Relaxed structures from a DFT study of O at the Σ9 (114)[1-10] symmetric tilt grain boundary in fcc Ir

They can include metastable forms and reference structures, such as a clean host or a free molecule. Learned potentials proposed many of the starting structures, and made any amorphous part.

A periodic cell (200 Ir and 1 O atoms), relaxed in r2SCAN with the first 36 atoms held:
201
Lattice="10.8752 0 0 5.4376 11.5349 0 0 0 23.2829" pbc="T T T"
Ir 4.758 9.458 0.509
Ir 7.477 9.458 0.509
Ir 10.196 9.458 0.509
Ir 12.914 9.458 0.509
Ir 3.399 4.571 0.567
Ir 6.117 4.571 0.567
Ir 8.836 4.571 0.567
Ir 11.555 4.571 0.567
Ir 0.68 0.226 0.78
Ir 3.399 0.226 0.78
Ir 6.117 0.226 0.78
Ir 8.836 0.226 0.78
Ir 6.117 7.232 1.702
Ir 8.836 7.232 1.702
Ir 11.555 7.232 1.702
Ir 14.274 7.232 1.702
Ir 2.039 2.496 1.785
Ir 4.758 2.496 1.785
Ir 7.477 2.496 1.785
Ir 10.196 2.496 1.785
Ir 4.758 4.405 21.476
Ir 7.477 4.405 21.476
Ir 10.196 4.405 21.476
Ir 12.914 4.405 21.476
Ir 6.117 8.802 21.663
Ir 8.836 8.802 21.663
Ir 11.555 8.802 21.663
Ir 14.274 8.802 21.663
Ir 2.039 1.825 22.407
Ir 4.758 1.825 22.407
Ir 7.477 1.825 22.407
Ir 10.196 1.825 22.407
Ir 4.758 6.691 22.827
Ir 7.477 6.691 22.827
Ir 10.196 6.691 22.827
Ir 12.914 6.691 22.827
Ir 6.118 9.702 2.712
Ir 8.836 9.701 2.713
Ir 11.556 9.701 2.715
Ir 14.276 9.701 2.713
Ir 4.765 5.186 2.866
Ir 7.471 5.186 2.867
Ir 10.194 5.196 2.875
Ir 12.917 5.195 2.875
Ir 0.679 0.722 3.379
Ir 3.399 0.721 3.379
Ir 6.117 0.721 3.379
Ir 8.834 0.721 3.379
Ir 4.76 7.779 3.953
Ir 7.476 7.78 3.953
Ir 10.196 7.78 3.951
Ir 12.916 7.779 3.951
Ir 3.4 3.279 4.169
Ir 6.118 3.277 4.171
Ir 8.837 3.278 4.169
Ir 11.556 3.274 4.162
Ir 7.476 10.383 4.88
Ir 10.194 10.389 4.879
Ir 12.918 10.389 4.879
Ir 15.636 10.383 4.88
Ir 3.407 5.848 5.179
Ir 8.829 5.848 5.178
Ir 11.555 5.846 5.175
Ir 6.118 5.854 5.197
Ir 2.04 1.373 5.609
Ir 4.759 1.38 5.605
Ir 7.479 1.38 5.605
Ir 10.198 1.373 5.608
Ir 6.118 8.449 6.208
Ir 8.833 8.447 6.196
Ir 14.279 8.449 6.195
Ir 11.556 8.46 6.199
Ir 2.04 3.906 6.431
Ir 4.758 3.91 6.446
Ir 7.477 3.91 6.446
Ir 10.194 3.905 6.431
Ir 6.119 10.965 7.124
Ir 8.834 10.986 7.12
Ir 11.557 10.987 7.113
Ir 14.279 10.987 7.12
Ir 10.184 6.513 7.43
Ir 12.93 6.515 7.43
Ir 4.758 6.528 7.478
Ir 7.478 6.528 7.479
Ir 3.39 1.991 7.87
Ir 6.118 1.987 7.875
Ir 8.845 1.991 7.87
Ir 11.555 1.96 7.88
Ir 4.752 9.051 8.523
Ir 7.484 9.051 8.522
Ir 10.196 9.056 8.501
Ir 12.916 9.056 8.5
Ir 3.401 4.59 8.628
Ir 6.117 4.595 8.629
Ir 8.834 4.591 8.628
Ir 11.555 4.567 8.607
Ir 2.039 0.124 9.401
Ir 10.202 0.124 9.4
Ir 4.745 0.16 9.365
Ir 7.495 0.16 9.366
Ir 11.557 6.965 9.595
Ir 3.393 7.152 9.864
Ir 6.118 7.157 9.854
Ir 8.844 7.152 9.866
Ir 2.041 2.736 10.007
Ir 4.757 2.744 10.01
Ir 7.479 2.744 10.01
Ir 10.195 2.737 10.007
Ir 8.856 9.787 10.743
Ir 14.258 9.786 10.744
Ir 11.557 9.968 10.697
Ir 6.12 9.756 10.752
Ir 3.407 4.832 11.183
Ir 6.118 4.844 11.182
Ir 8.829 4.832 11.183
Ir 11.556 4.824 11.183
O 11.557 7.994 11.306
Ir 3.396 2.115 12.157
Ir 6.118 2.107 12.153
Ir 8.84 2.116 12.157
Ir 11.555 2.108 12.153
Ir 4.773 6.954 12.229
Ir 7.462 6.954 12.233
Ir 10.121 6.912 12.318
Ir 12.988 6.906 12.319
Ir 7.475 11.322 12.437
Ir 15.639 11.322 12.437
Ir 10.181 11.337 12.474
Ir 12.933 11.337 12.474
Ir 2.046 4.295 13.358
Ir 4.764 4.299 13.354
Ir 7.473 4.299 13.354
Ir 10.191 4.295 13.358
Ir 6.118 9.038 13.424
Ir 8.847 9.077 13.389
Ir 14.264 9.074 13.391
Ir 11.555 9.021 13.69
Ir 2.037 1.829 14.367
Ir 4.758 1.831 14.369
Ir 7.477 1.83 14.369
Ir 10.197 1.829 14.367
Ir 3.405 6.337 14.545
Ir 6.118 6.344 14.547
Ir 8.832 6.336 14.545
Ir 11.555 6.319 14.587
Ir 7.472 10.809 15.039
Ir 15.64 10.809 15.039
Ir 10.184 10.818 15.052
Ir 12.927 10.818 15.052
Ir 3.401 3.756 15.613
Ir 6.117 3.762 15.61
Ir 8.833 3.756 15.613
Ir 11.555 3.757 15.612
Ir 4.759 8.258 15.838
Ir 7.476 8.259 15.839
Ir 10.187 8.255 15.873
Ir 12.923 8.256 15.873
Ir 0.68 1.147 16.542
Ir 3.395 1.159 16.545
Ir 6.118 1.156 16.547
Ir 8.839 1.159 16.545
Ir 4.763 5.682 16.863
Ir 7.473 5.683 16.863
Ir 10.189 5.681 16.87
Ir 12.922 5.68 16.869
Ir 6.118 10.159 17.274
Ir 8.831 10.166 17.278
Ir 11.555 10.169 17.287
Ir 14.279 10.166 17.278
Ir 2.036 3.091 17.862
Ir 4.759 3.09 17.861
Ir 7.476 3.09 17.861
Ir 10.199 3.091 17.862
Ir 6.117 7.632 18.11
Ir 8.831 7.633 18.118
Ir 11.555 7.632 18.12
Ir 14.278 7.633 18.117
Ir 2.039 0.56 18.787
Ir 4.757 0.561 18.788
Ir 7.477 0.561 18.788
Ir 10.195 0.56 18.787
Ir 3.4 5.013 19.139
Ir 8.835 5.013 19.138
Ir 11.555 5.01 19.147
Ir 6.117 5.001 19.156
Ir 4.759 9.576 19.552
Ir 7.476 9.576 19.552
Ir 10.194 9.579 19.553
Ir 12.917 9.579 19.553
Ir 3.397 2.489 20.164
Ir 6.117 2.483 20.168
Ir 8.836 2.488 20.164
Ir 11.554 2.487 20.166
Ir 4.761 6.949 20.289
Ir 7.472 6.948 20.289
Ir 10.192 6.954 20.285
Ir 12.916 6.954 20.285
Ir 6.117 11.435 21.088
Ir 8.836 11.436 21.087
Ir 11.555 11.434 21.091
Ir 14.274 11.436 21.087

A periodic cell (200 Ir and 1 O atoms), relaxed in r2SCAN with the first 36 atoms held:
201
Lattice="10.8752 0 0 5.4376 11.5349 0 0 0 23.2829" pbc="T T T"
Ir 4.758 9.458 0.509
Ir 7.477 9.458 0.509
Ir 10.196 9.458 0.509
Ir 12.914 9.458 0.509
Ir 3.399 4.571 0.567
Ir 6.117 4.571 0.567
Ir 8.836 4.571 0.567
Ir 11.555 4.571 0.567
Ir 0.68 0.226 0.78
Ir 3.399 0.226 0.78
Ir 6.117 0.226 0.78
Ir 8.836 0.226 0.78
Ir 6.117 7.232 1.702
Ir 8.836 7.232 1.702
Ir 11.555 7.232 1.702
Ir 14.274 7.232 1.702
Ir 2.039 2.496 1.785
Ir 4.758 2.496 1.785
Ir 7.477 2.496 1.785
Ir 10.196 2.496 1.785
Ir 4.758 4.405 21.476
Ir 7.477 4.405 21.476
Ir 10.196 4.405 21.476
Ir 12.914 4.405 21.476
Ir 6.117 8.802 21.663
Ir 8.836 8.802 21.663
Ir 11.555 8.802 21.663
Ir 14.274 8.802 21.663
Ir 2.039 1.825 22.407
Ir 4.758 1.825 22.407
Ir 7.477 1.825 22.407
Ir 10.196 1.825 22.407
Ir 4.758 6.691 22.827
Ir 7.477 6.691 22.827
Ir 10.196 6.691 22.827
Ir 12.914 6.691 22.827
Ir 6.118 9.699 2.713
Ir 8.836 9.698 2.714
Ir 11.556 9.698 2.715
Ir 14.276 9.698 2.714
Ir 4.762 5.189 2.871
Ir 7.474 5.189 2.872
Ir 10.195 5.195 2.876
Ir 12.916 5.194 2.876
Ir 0.679 0.718 3.379
Ir 3.397 0.719 3.378
Ir 6.116 0.718 3.376
Ir 8.835 0.718 3.378
Ir 4.76 7.773 3.951
Ir 7.476 7.773 3.952
Ir 10.196 7.775 3.953
Ir 12.915 7.775 3.953
Ir 3.399 3.276 4.169
Ir 6.118 3.275 4.168
Ir 8.837 3.276 4.169
Ir 11.556 3.273 4.163
Ir 7.477 10.38 4.88
Ir 10.194 10.383 4.878
Ir 12.917 10.384 4.878
Ir 15.635 10.38 4.88
Ir 3.402 5.847 5.189
Ir 6.117 5.85 5.196
Ir 8.833 5.847 5.189
Ir 11.555 5.845 5.185
Ir 2.041 1.371 5.606
Ir 4.759 1.375 5.602
Ir 7.478 1.376 5.602
Ir 10.197 1.37 5.606
Ir 6.118 8.444 6.203
Ir 8.832 8.443 6.195
Ir 11.556 8.45 6.197
Ir 14.28 8.443 6.195
Ir 2.038 3.902 6.436
Ir 4.758 3.904 6.444
Ir 7.476 3.905 6.444
Ir 10.196 3.901 6.436
Ir 6.119 10.969 7.122
Ir 8.834 10.978 7.119
Ir 11.556 10.98 7.108
Ir 14.279 10.979 7.119
Ir 4.762 6.522 7.482
Ir 7.474 6.522 7.482
Ir 10.185 6.515 7.455
Ir 12.927 6.516 7.456
Ir 3.392 1.982 7.867
Ir 6.118 1.973 7.867
Ir 8.842 1.982 7.867
Ir 11.555 1.965 7.88
Ir 4.757 9.049 8.514
Ir 7.479 9.049 8.514
Ir 10.192 9.041 8.492
Ir 12.92 9.041 8.491
Ir 3.404 4.579 8.628
Ir 6.117 4.584 8.628
Ir 8.83 4.579 8.628
Ir 11.555 4.578 8.617
Ir 2.041 0.117 9.399
Ir 4.748 0.136 9.371
Ir 7.492 0.135 9.373
Ir 10.2 0.118 9.399
Ir 11.555 6.992 9.681
Ir 6.118 7.147 9.844
Ir 3.393 7.157 9.85
Ir 8.842 7.157 9.849
Ir 2.047 2.722 10.004
Ir 4.766 2.725 10.004
Ir 7.469 2.725 10.005
Ir 10.189 2.723 10.004
Ir 11.557 9.891 10.645
Ir 6.119 9.751 10.748
Ir 8.853 9.77 10.743
Ir 14.261 9.77 10.743
Ir 3.41 4.819 11.182
Ir 6.118 4.828 11.18
Ir 8.826 4.82 11.182
Ir 11.556 4.772 11.182
O 11.558 8.284 11.948
Ir 6.118 2.094 12.149
Ir 3.399 2.117 12.155
Ir 8.838 2.118 12.155
Ir 11.556 2.102 12.154
Ir 10.115 6.834 12.21
Ir 12.996 6.832 12.212
Ir 4.776 6.947 12.213
Ir 7.459 6.948 12.216
Ir 7.482 11.317 12.428
Ir 10.189 11.329 12.449
Ir 12.925 11.329 12.449
Ir 15.632 11.317 12.428
Ir 2.046 4.292 13.357
Ir 4.766 4.297 13.356
Ir 7.471 4.298 13.356
Ir 10.191 4.291 13.357
Ir 6.118 9.037 13.413
Ir 8.829 9.056 13.407
Ir 14.283 9.056 13.409
Ir 11.556 9.129 13.726
Ir 2.039 1.825 14.365
Ir 4.757 1.828 14.368
Ir 7.477 1.827 14.368
Ir 10.196 1.825 14.365
Ir 6.119 6.346 14.537
Ir 8.83 6.335 14.55
Ir 3.407 6.334 14.55
Ir 11.556 6.334 14.554
Ir 7.476 10.809 15.035
Ir 15.636 10.808 15.035
Ir 10.174 10.835 15.076
Ir 12.937 10.835 15.075
Ir 3.397 3.755 15.613
Ir 6.117 3.758 15.611
Ir 8.838 3.755 15.613
Ir 11.555 3.755 15.608
Ir 4.759 8.261 15.834
Ir 7.476 8.261 15.835
Ir 10.183 8.257 15.872
Ir 12.928 8.258 15.872
Ir 0.68 1.15 16.538
Ir 3.393 1.163 16.549
Ir 8.842 1.163 16.55
Ir 6.117 1.162 16.552
Ir 4.758 5.688 16.848
Ir 7.478 5.687 16.849
Ir 10.194 5.684 16.861
Ir 12.917 5.684 16.861
Ir 6.118 10.16 17.273
Ir 8.828 10.168 17.284
Ir 11.555 10.174 17.3
Ir 14.283 10.168 17.284
Ir 2.034 3.096 17.864
Ir 4.757 3.092 17.862
Ir 7.478 3.092 17.862
Ir 10.201 3.096 17.864
Ir 6.117 7.63 18.11
Ir 8.831 7.634 18.116
Ir 11.555 7.633 18.117
Ir 14.278 7.633 18.116
Ir 2.038 0.562 18.788
Ir 4.756 0.564 18.791
Ir 7.479 0.563 18.791
Ir 10.197 0.562 18.788
Ir 3.4 5.015 19.137
Ir 6.117 5.011 19.139
Ir 8.835 5.015 19.137
Ir 11.555 5.014 19.143
Ir 4.76 9.576 19.551
Ir 7.475 9.576 19.551
Ir 10.194 9.58 19.555
Ir 12.917 9.579 19.554
Ir 3.397 2.49 20.166
Ir 6.116 2.488 20.166
Ir 8.836 2.489 20.166
Ir 11.554 2.49 20.166
Ir 4.762 6.949 20.288
Ir 7.472 6.948 20.289
Ir 10.192 6.954 20.285
Ir 12.916 6.954 20.285
Ir 6.117 11.436 21.088
Ir 8.835 11.436 21.088
Ir 11.555 11.435 21.092
Ir 14.275 11.436 21.088

A periodic cell (199 Ir and 1 O atoms), relaxed in r2SCAN with the first 36 atoms held:
200
Lattice="10.8752 0 0 5.4376 11.5349 0 0 0 23.2829" pbc="T T T"
Ir 4.758 9.458 0.509
Ir 7.477 9.458 0.509
Ir 10.196 9.458 0.509
Ir 12.914 9.458 0.509
Ir 3.399 4.571 0.567
Ir 6.117 4.571 0.567
Ir 8.836 4.571 0.567
Ir 11.555 4.571 0.567
Ir 0.68 0.226 0.78
Ir 3.399 0.226 0.78
Ir 6.117 0.226 0.78
Ir 8.836 0.226 0.78
Ir 6.117 7.232 1.702
Ir 8.836 7.232 1.702
Ir 11.555 7.232 1.702
Ir 14.274 7.232 1.702
Ir 2.039 2.496 1.785
Ir 4.758 2.496 1.785
Ir 7.477 2.496 1.785
Ir 10.196 2.496 1.785
Ir 4.758 4.405 21.476
Ir 7.477 4.405 21.476
Ir 10.196 4.405 21.476
Ir 12.914 4.405 21.476
Ir 6.117 8.802 21.663
Ir 8.836 8.802 21.663
Ir 11.555 8.802 21.663
Ir 14.274 8.802 21.663
Ir 2.039 1.825 22.407
Ir 4.758 1.825 22.407
Ir 7.477 1.825 22.407
Ir 10.196 1.825 22.407
Ir 4.758 6.691 22.827
Ir 7.477 6.691 22.827
Ir 10.196 6.691 22.827
Ir 12.914 6.691 22.827
Ir 6.118 9.693 2.721
Ir 8.837 9.693 2.721
Ir 11.551 9.693 2.727
Ir 14.279 9.694 2.726
Ir 4.759 5.184 2.881
Ir 7.478 5.183 2.881
Ir 10.196 5.184 2.881
Ir 12.915 5.183 2.881
Ir 0.679 0.718 3.388
Ir 3.398 0.719 3.389
Ir 6.12 0.72 3.387
Ir 8.833 0.72 3.387
Ir 4.757 7.761 3.959
Ir 7.477 7.774 3.96
Ir 10.197 7.761 3.959
Ir 12.915 7.765 3.961
Ir 3.399 3.268 4.188
Ir 6.12 3.271 4.186
Ir 8.835 3.27 4.185
Ir 11.557 3.268 4.188
Ir 7.477 10.38 4.891
Ir 10.206 10.38 4.877
Ir 12.915 10.382 4.89
Ir 15.625 10.38 4.877
Ir 3.402 5.835 5.201
Ir 6.122 5.838 5.194
Ir 8.832 5.838 5.194
Ir 11.552 5.836 5.201
Ir 2.041 1.356 5.639
Ir 4.755 1.364 5.636
Ir 7.478 1.369 5.63
Ir 10.201 1.364 5.637
Ir 6.119 8.447 6.205
Ir 8.837 8.447 6.205
Ir 11.555 8.449 6.208
Ir 14.275 8.449 6.208
Ir 2.038 3.904 6.465
Ir 4.751 3.882 6.47
Ir 7.476 3.906 6.465
Ir 10.202 3.883 6.47
Ir 6.112 10.947 7.13
Ir 8.844 10.947 7.13
Ir 11.554 10.973 7.141
Ir 14.277 10.973 7.141
Ir 4.766 6.527 7.475
Ir 7.477 6.532 7.484
Ir 10.189 6.527 7.475
Ir 12.915 6.528 7.473
Ir 3.454 1.924 7.908
Ir 11.499 1.923 7.908
Ir 6.124 1.957 7.916
Ir 8.829 1.957 7.916
Ir 12.915 9.041 8.514
Ir 4.78 9.056 8.521
Ir 7.477 9.086 8.528
Ir 10.174 9.056 8.522
Ir 3.409 4.611 8.634
Ir 6.117 4.585 8.64
Ir 8.836 4.585 8.641
Ir 11.545 4.61 8.634
O 2.039 1.101 9.123
Ir 4.798 0.057 9.471
Ir 7.48 0.084 9.461
Ir 10.16 0.057 9.472
Ir 3.404 7.112 9.81
Ir 6.122 7.123 9.822
Ir 8.833 7.123 9.823
Ir 11.551 7.112 9.81
Ir 4.77 2.739 10.043
Ir 7.478 2.742 10.035
Ir 10.184 2.739 10.043
Ir 2.04 2.85 10.068
Ir 11.556 9.643 10.784
Ir 14.277 9.643 10.785
Ir 6.133 9.664 10.774
Ir 8.825 9.665 10.774
Ir 3.401 4.862 11.193
Ir 6.116 4.867 11.19
Ir 8.84 4.867 11.19
Ir 11.555 4.862 11.193
Ir 3.391 1.988 12.131
Ir 11.563 1.988 12.13
Ir 6.119 2.029 12.151
Ir 8.835 2.028 12.151
Ir 4.762 7.003 12.2
Ir 7.478 6.997 12.193
Ir 10.193 7.003 12.201
Ir 12.915 7.006 12.188
Ir 7.479 11.237 12.432
Ir 10.189 11.263 12.39
Ir 12.916 11.272 12.409
Ir 15.645 11.263 12.39
Ir 2.041 4.292 13.338
Ir 4.759 4.306 13.34
Ir 7.478 4.291 13.334
Ir 10.197 4.306 13.34
Ir 6.119 9.034 13.468
Ir 8.836 9.034 13.469
Ir 11.556 9.037 13.464
Ir 14.275 9.037 13.464
Ir 2.039 1.841 14.357
Ir 4.753 1.843 14.357
Ir 7.477 1.84 14.364
Ir 10.2 1.843 14.356
Ir 3.398 6.346 14.513
Ir 6.119 6.345 14.514
Ir 8.837 6.344 14.514
Ir 11.558 6.346 14.513
Ir 7.477 10.818 15.035
Ir 10.199 10.826 15.03
Ir 12.915 10.825 15.03
Ir 15.632 10.827 15.03
Ir 3.398 3.766 15.596
Ir 6.117 3.766 15.597
Ir 8.836 3.765 15.597
Ir 11.555 3.766 15.596
Ir 4.757 8.261 15.823
Ir 7.477 8.257 15.825
Ir 10.198 8.261 15.824
Ir 12.915 8.262 15.824
Ir 0.68 1.159 16.529
Ir 3.399 1.159 16.53
Ir 6.115 1.158 16.528
Ir 8.839 1.158 16.528
Ir 4.758 5.694 16.839
Ir 7.477 5.692 16.838
Ir 10.197 5.694 16.839
Ir 12.915 5.694 16.838
Ir 6.118 10.168 17.263
Ir 8.837 10.168 17.263
Ir 11.555 10.167 17.267
Ir 14.275 10.167 17.267
Ir 2.039 3.095 17.852
Ir 4.759 3.094 17.852
Ir 7.477 3.094 17.853
Ir 10.195 3.094 17.852
Ir 6.117 7.637 18.102
Ir 8.836 7.637 18.102
Ir 11.555 7.637 18.104
Ir 14.273 7.638 18.104
Ir 2.039 0.564 18.78
Ir 4.758 0.563 18.779
Ir 7.477 0.563 18.777
Ir 10.196 0.563 18.778
Ir 3.399 5.016 19.126
Ir 6.117 5.016 19.127
Ir 8.836 5.017 19.127
Ir 11.554 5.017 19.126
Ir 4.758 9.578 19.545
Ir 7.477 9.578 19.541
Ir 10.196 9.578 19.545
Ir 12.915 9.578 19.543
Ir 3.397 2.49 20.16
Ir 6.117 2.49 20.16
Ir 8.836 2.49 20.159
Ir 11.554 2.49 20.16
Ir 4.757 6.953 20.28
Ir 7.476 6.953 20.279
Ir 10.195 6.953 20.28
Ir 12.914 6.953 20.28
Ir 6.118 11.437 21.083
Ir 8.836 11.437 21.082
Ir 11.555 11.437 21.083
Ir 14.275 11.437 21.084

A periodic cell (199 Ir and 1 O atoms), relaxed in r2SCAN with the first 36 atoms held:
200
Lattice="10.8752 0 0 5.4376 11.5349 0 0 0 23.2829" pbc="T T T"
Ir 4.758 9.458 0.509
Ir 7.477 9.458 0.509
Ir 10.196 9.458 0.509
Ir 12.914 9.458 0.509
Ir 3.399 4.571 0.567
Ir 6.117 4.571 0.567
Ir 8.836 4.571 0.567
Ir 11.555 4.571 0.567
Ir 0.68 0.226 0.78
Ir 3.399 0.226 0.78
Ir 6.117 0.226 0.78
Ir 8.836 0.226 0.78
Ir 6.117 7.232 1.702
Ir 8.836 7.232 1.702
Ir 11.555 7.232 1.702
Ir 14.274 7.232 1.702
Ir 2.039 2.496 1.785
Ir 4.758 2.496 1.785
Ir 7.477 2.496 1.785
Ir 10.196 2.496 1.785
Ir 4.758 4.405 21.476
Ir 7.477 4.405 21.476
Ir 10.196 4.405 21.476
Ir 12.914 4.405 21.476
Ir 6.117 8.802 21.663
Ir 8.836 8.802 21.663
Ir 11.555 8.802 21.663
Ir 14.274 8.802 21.663
Ir 2.039 1.825 22.407
Ir 4.758 1.825 22.407
Ir 7.477 1.825 22.407
Ir 10.196 1.825 22.407
Ir 4.758 6.691 22.827
Ir 7.477 6.691 22.827
Ir 10.196 6.691 22.827
Ir 12.914 6.691 22.827
Ir 6.118 9.703 2.734
Ir 8.834 9.701 2.728
Ir 11.556 9.695 2.728
Ir 14.277 9.701 2.728
Ir 4.766 5.197 2.877
Ir 7.471 5.197 2.876
Ir 10.193 5.196 2.879
Ir 12.918 5.196 2.879
Ir 0.678 0.715 3.397
Ir 3.413 0.717 3.386
Ir 6.117 0.709 3.376
Ir 8.819 0.716 3.386
Ir 4.757 7.764 3.969
Ir 7.478 7.764 3.969
Ir 10.194 7.772 3.961
Ir 12.917 7.772 3.962
Ir 3.405 3.281 4.16
Ir 6.119 3.269 4.174
Ir 8.832 3.281 4.16
Ir 11.556 3.285 4.182
Ir 7.467 10.395 4.917
Ir 10.19 10.368 4.906
Ir 12.92 10.367 4.906
Ir 15.643 10.394 4.917
Ir 3.406 5.84 5.194
Ir 6.118 5.839 5.208
Ir 8.829 5.84 5.194
Ir 11.555 5.846 5.204
Ir 2.163 1.434 5.587
Ir 4.776 1.364 5.61
Ir 7.461 1.364 5.61
Ir 10.073 1.434 5.587
Ir 6.118 8.435 6.228
Ir 8.835 8.438 6.217
Ir 11.555 8.432 6.217
Ir 14.276 8.438 6.217
Ir 2.043 3.913 6.456
Ir 4.753 3.889 6.457
Ir 7.48 3.889 6.457
Ir 10.191 3.913 6.455
O 0.68 1.264 6.908
Ir 8.828 10.959 7.176
Ir 11.556 10.956 7.152
Ir 14.283 10.96 7.175
Ir 6.119 10.861 7.31
Ir 4.754 6.496 7.491
Ir 7.483 6.496 7.491
Ir 10.199 6.502 7.486
Ir 12.913 6.502 7.486
Ir 3.437 1.938 7.909
Ir 6.118 1.939 7.897
Ir 8.797 1.938 7.908
Ir 4.744 8.998 8.549
Ir 7.492 8.997 8.549
Ir 10.202 9.023 8.531
Ir 12.909 9.023 8.532
Ir 3.381 4.542 8.631
Ir 8.854 4.542 8.631
Ir 11.555 4.506 8.598
Ir 6.117 4.558 8.634
Ir 2.057 0.046 9.532
Ir 10.18 0.045 9.533
Ir 4.757 0.076 9.472
Ir 7.481 0.076 9.472
Ir 3.383 7.077 9.828
Ir 6.118 7.084 9.835
Ir 8.854 7.078 9.829
Ir 11.556 7.087 9.826
Ir 2.006 2.653 9.939
Ir 10.23 2.654 9.939
Ir 4.761 2.713 10.022
Ir 7.476 2.713 10.023
Ir 8.845 9.643 10.792
Ir 14.269 9.643 10.792
Ir 6.12 9.653 10.795
Ir 11.557 9.653 10.785
Ir 3.394 4.802 11.179
Ir 6.119 4.81 11.182
Ir 8.843 4.802 11.178
Ir 11.556 4.782 11.157
Ir 3.388 2.095 12.139
Ir 6.117 2.061 12.15
Ir 8.847 2.091 12.138
Ir 11.555 2.072 12.116
Ir 4.753 6.922 12.204
Ir 7.484 6.925 12.203
Ir 10.198 6.947 12.196
Ir 12.914 6.947 12.196
Ir 7.483 11.297 12.411
Ir 10.198 11.294 12.405
Ir 12.916 11.293 12.405
Ir 15.631 11.295 12.411
Ir 2.035 4.282 13.337
Ir 4.757 4.285 13.343
Ir 7.48 4.285 13.343
Ir 10.202 4.282 13.337
Ir 6.118 9.018 13.438
Ir 11.556 9.02 13.443
Ir 8.837 9.011 13.451
Ir 14.275 9.013 13.45
Ir 2.033 1.812 14.347
Ir 4.748 1.815 14.347
Ir 7.487 1.815 14.347
Ir 10.201 1.812 14.348
Ir 3.395 6.329 14.519
Ir 6.118 6.332 14.52
Ir 8.841 6.329 14.519
Ir 11.556 6.331 14.515
Ir 7.478 10.8 15.03
Ir 10.196 10.804 15.025
Ir 12.916 10.804 15.025
Ir 15.633 10.8 15.031
Ir 3.396 3.747 15.596
Ir 6.117 3.741 15.595
Ir 8.839 3.747 15.596
Ir 11.555 3.746 15.595
Ir 4.758 8.248 15.821
Ir 7.478 8.248 15.821
Ir 10.196 8.249 15.822
Ir 12.915 8.25 15.822
Ir 0.68 1.144 16.53
Ir 3.397 1.143 16.527
Ir 6.117 1.145 16.525
Ir 8.838 1.143 16.527
Ir 4.758 5.675 16.839
Ir 7.477 5.675 16.839
Ir 10.197 5.678 16.84
Ir 12.914 5.678 16.841
Ir 6.118 10.153 17.266
Ir 8.838 10.154 17.264
Ir 11.556 10.155 17.262
Ir 14.274 10.154 17.264
Ir 4.758 3.083 17.848
Ir 7.477 3.083 17.849
Ir 10.196 3.083 17.85
Ir 2.039 3.083 17.85
Ir 6.117 7.624 18.099
Ir 8.835 7.625 18.099
Ir 11.555 7.625 18.1
Ir 14.274 7.625 18.1
Ir 2.038 0.554 18.778
Ir 4.757 0.556 18.777
Ir 7.478 0.556 18.777
Ir 10.197 0.555 18.778
Ir 3.398 5.007 19.127
Ir 6.118 5.007 19.128
Ir 8.837 5.007 19.127
Ir 11.555 5.007 19.129
Ir 4.758 9.569 19.542
Ir 7.477 9.57 19.542
Ir 10.196 9.57 19.541
Ir 12.914 9.57 19.541
Ir 3.398 2.486 20.16
Ir 6.116 2.485 20.158
Ir 8.835 2.485 20.16
Ir 11.554 2.485 20.161
Ir 4.758 6.947 20.279
Ir 7.476 6.947 20.279
Ir 10.195 6.948 20.279
Ir 12.914 6.949 20.279
Ir 6.117 11.433 21.086
Ir 8.837 11.435 21.073
Ir 11.555 11.433 21.079
Ir 14.273 11.435 21.074
